Relaxed point defects in Sc4TiN4 (I4/m)

Each is one defect in a periodic cell, named by the atoms that it adds and removes. Nearby atoms may have rearranged, and its site needn't be the most stable one. Unless it was free, the lattice is the bulk crystal's, which may come from another functional.

O in place of one N atom (N31OSc32Ti8, net moment 0.2 μB), relaxed in r2SCAN:
72
Lattice="-7.0151 7.0151 0 7.0151 0 8.9996 14.0302 14.0302 17.9992" pbc="T T T"
N -1.453 4.185 2.237
Sc -4.841 7.773 2.254
Sc 1.335 2.742 4.5
N 0.674 4.978 4.491
N -2.033 6.345 4.5
Sc -2.745 8.352 4.502
Sc 0.763 4.845 6.745
N 2.839 5.541 6.749
Sc 2.174 7.773 6.745
Sc -0.765 9.184 6.75
N 4.176 1.476 6.751
Ti 3.507 3.508 6.755
N -1.453 11.2 6.763
N 6.345 2.043 9
Sc 5.668 4.26 9
Sc 2.746 5.678 9
N 5.001 6.344 9
N 2.036 7.684 9
Sc 4.265 8.354 9
Sc 1.343 9.718 9
O 0.695 11.938 9
N 8.484 2.838 11.239
Sc 4.849 6.255 11.248
Ti 3.508 10.52 11.249
N 2.826 12.554 11.236
Sc 2.167 14.795 11.248
Sc 7.778 4.839 11.27
N 4.177 8.491 11.25
Sc 6.25 9.194 11.251
N 5.539 11.197 11.253
Sc 9.762 5.678 13.499
Ti 7.015 7.017 13.498
N 9.047 7.686 13.499
N 6.343 9.049 13.499
Sc 8.35 9.758 13.499
Sc 5.679 11.286 13.503
N 7.689 11.993 13.508
N 4.982 13.36 13.499
Ti 7.015 14.032 13.501
Sc 4.27 15.367 13.498
N 11.192 8.491 15.748
Ti 10.523 10.52 15.75
Sc 7.778 11.854 15.729
Sc 6.25 16.209 15.748
N 5.539 18.212 15.745
Sc 11.864 6.255 15.751
N 8.484 9.853 15.76
N 9.841 12.554 15.763
Sc 9.182 14.795 15.751
Ti 14.011 7.08 17.999
N 13.354 9.068 17.999
Sc 12.694 11.283 17.999
Sc 9.784 12.699 17.999
N 11.979 13.356 17.999
Ti 14.024 14.019 17.999
N 9.035 14.689 17.999
Sc 11.285 15.37 17.999
Sc 8.354 16.787 17.999
N 7.685 19.014 17.999
N 15.504 9.855 20.25
Sc 11.856 13.267 20.249
N 11.191 15.506 20.248
Sc 13.266 16.199 20.249
Ti 10.522 17.539 20.243
N 9.855 19.572 20.25
Sc 14.793 11.86 20.253
Sc 16.777 12.693 22.5
N 16.062 14.701 22.5
N 13.358 16.064 22.499
Sc 12.694 18.301 22.495
Sc 18.871 13.267 24.749
N 15.504 16.87 24.748
